Relaxed structures from a DFT study of O on N's site next to interstitial F in GaN (P63mc)

They can include metastable forms, forms that only their symmetry keeps from distorting, and reference structures, such as a clean host or a free molecule. Many lattices were held, and may come from another functional. Learned potentials proposed many of the starting structures, and made any amorphous part.

A supercell with the defect (1 F, 78 Ga, 77 N and 1 O atoms, charge +1, net moment 1 μB), relaxed in HSE06:
157
Lattice="11.1438 -2.7574 5.1846 -1.592 -8.2721 10.3692 6.3679 -5.5148 -10.3692" pbc="T T T"
N 7.969 -6.431 -8.392
Ga 6.368 -7.354 -7.776
N 6.362 -7.361 -5.821
N 9.549 -7.364 -5.832
N 12.755 -7.36 -5.835
N 4.772 -4.599 -5.823
Ga 6.364 -9.194 -5.179
Ga 11.149 -6.458 -5.222
Ga 4.775 -6.435 -5.186
Ga 7.959 -6.447 -5.2
N 11.15 -6.477 -3.28
N 6.375 -9.175 -3.226
N 9.546 -9.196 -3.23
N 12.733 -9.199 -3.218
N 15.918 -9.194 -3.222
N 4.778 -6.431 -3.23
N 7.964 -6.437 -3.241
N 3.183 -3.676 -3.229
N 6.356 -3.67 -3.243
Ga 7.924 -4.611 -2.657
Ga 4.786 -10.06 -2.556
Ga 7.956 -10.112 -2.591
Ga 11.137 -10.109 -2.59
Ga 14.33 -10.114 -2.592
Ga 9.554 -7.36 -2.605
Ga 12.74 -7.365 -2.589
Ga 15.919 -7.355 -2.593
Ga 6.369 -7.346 -2.593
Ga 4.766 -4.597 -2.597
N 11.208 -4.678 -0.787
N 7.966 -4.569 -0.657
N 6.37 -12.867 -0.62
N 4.785 -10.087 -0.61
N 7.96 -10.108 -0.635
N 11.142 -10.108 -0.637
N 14.332 -10.119 -0.638
N 9.551 -7.352 -0.647
N 12.743 -7.367 -0.639
N 3.188 -7.349 -0.64
N 6.379 -7.334 -0.638
N 4.784 -4.592 -0.642
N 3.193 -1.84 -0.628
Ga 4.793 -11.928 0.031
Ga 7.962 -11.944 0.005
Ga 11.135 -11.939 -0.003
Ga 14.33 -11.946 0.008
Ga 3.184 -9.184 0.005
Ga 6.379 -9.177 0.009
Ga 9.55 -9.191 -0.002
Ga 12.742 -9.198 -0.004
Ga 11.153 -6.456 -0.019
Ga 4.776 -6.431 -0.001
Ga 7.972 -6.434 -0.001
Ga 14.327 -6.433 -0.001
Ga 3.183 -3.679 -0.001
Ga 6.358 -3.668 0.003
Ga 1.61 -0.914 0.03
N 11.152 -11.956 1.95
N 12.737 -9.187 1.948
N 7.948 -6.446 1.946
N 11.143 -6.42 1.94
N 6.349 -3.685 1.949
N 9.568 -14.713 1.955
N 4.783 -11.948 1.977
N 7.967 -11.948 1.962
N 14.33 -11.936 1.957
N 3.182 -9.19 1.955
N 6.37 -9.195 1.962
N 9.554 -9.185 1.954
N 1.589 -6.434 1.951
N 4.77 -6.434 1.952
N 3.172 -3.68 1.951
N 9.492 -3.726 2.496
Ga 6.374 -12.866 2.601
Ga 9.558 -12.871 2.587
Ga 12.749 -12.868 2.582
Ga 4.77 -10.11 2.588
Ga 7.965 -10.109 2.591
Ga 11.15 -10.108 2.576
Ga 14.326 -10.1 2.592
Ga 3.178 -7.354 2.59
Ga 6.354 -7.362 2.585
Ga 12.735 -7.353 2.587
Ga 9.555 -7.343 2.587
Ga 1.587 -4.601 2.6
Ga 4.75 -4.599 2.593
Ga 3.189 -1.845 2.589
Ga 6.385 -1.849 2.588
Ga 7.851 -4.66 2.656
Ga 11.197 -4.625 2.677
N 9.558 -12.873 4.546
N 12.746 -12.872 4.53
N 4.761 -10.11 4.538
N 11.154 -10.106 4.526
N 3.178 -7.353 4.545
N 12.736 -7.354 4.543
N 6.362 -7.343 4.537
N 9.555 -7.342 4.54
N 4.768 -4.593 4.545
N 14.336 -15.591 4.621
N 6.368 -12.87 4.559
N 1.584 -10.107 4.552
N 7.959 -10.108 4.558
N 1.583 -4.603 4.552
N 7.934 -4.613 4.603
N 11.174 -4.61 4.62
Ga 11.163 -11.942 5.15
Ga 6.341 -9.179 5.14
Ga 9.573 -9.18 5.146
Ga 12.732 -14.695 5.211
Ga 7.963 -11.958 5.16
Ga 4.765 -11.946 5.167
Ga 3.172 -9.189 5.184
Ga 12.742 -9.189 5.18
Ga 7.958 -6.451 5.204
Ga 1.589 -6.44 5.184
Ga 4.767 -6.43 5.182
Ga 11.151 -6.446 5.213
Ga 3.175 -3.683 5.186
Ga 6.352 -3.675 5.206
Ga 9.555 -3.675 5.191
N 11.171 -11.939 7.096
N 3.182 -9.188 7.138
N 6.333 -9.168 7.095
N 9.569 -9.18 7.107
N 1.584 -6.436 7.139
N 4.767 -6.429 7.136
N 12.729 -14.702 7.155
N 7.968 -11.948 7.163
N 7.961 -6.446 7.152
N 11.139 -6.443 7.16
Ga 7.944 -10.052 7.561
Ga 9.621 -12.92 7.655
Ga 12.742 -12.865 7.785
Ga 1.602 -10.113 7.786
Ga 4.764 -10.107 7.756
Ga 11.148 -10.115 7.764
Ga -0.001 -7.354 7.797
Ga 3.177 -7.35 7.775
Ga 9.552 -7.355 7.789
Ga 6.355 -7.337 7.766
O 7.863 -10.009 9.503
N 4.779 -10.111 9.717
N 11.127 -10.119 9.721
N 3.184 -7.352 9.731
N 9.537 -7.383 9.743
N 6.366 -7.346 9.723
Ga 8.021 -11.975 9.871
Ga 11.121 -11.963 10.38
Ga 3.178 -9.187 10.37
Ga 9.605 -9.184 10.439
Ga 6.3 -9.146 10.358
F 8.998 -11.135 11.186
N 11.159 -11.963 12.348
N 6.404 -9.214 12.29
N 9.562 -9.116 12.386
Ga 7.985 -10.061 13.051
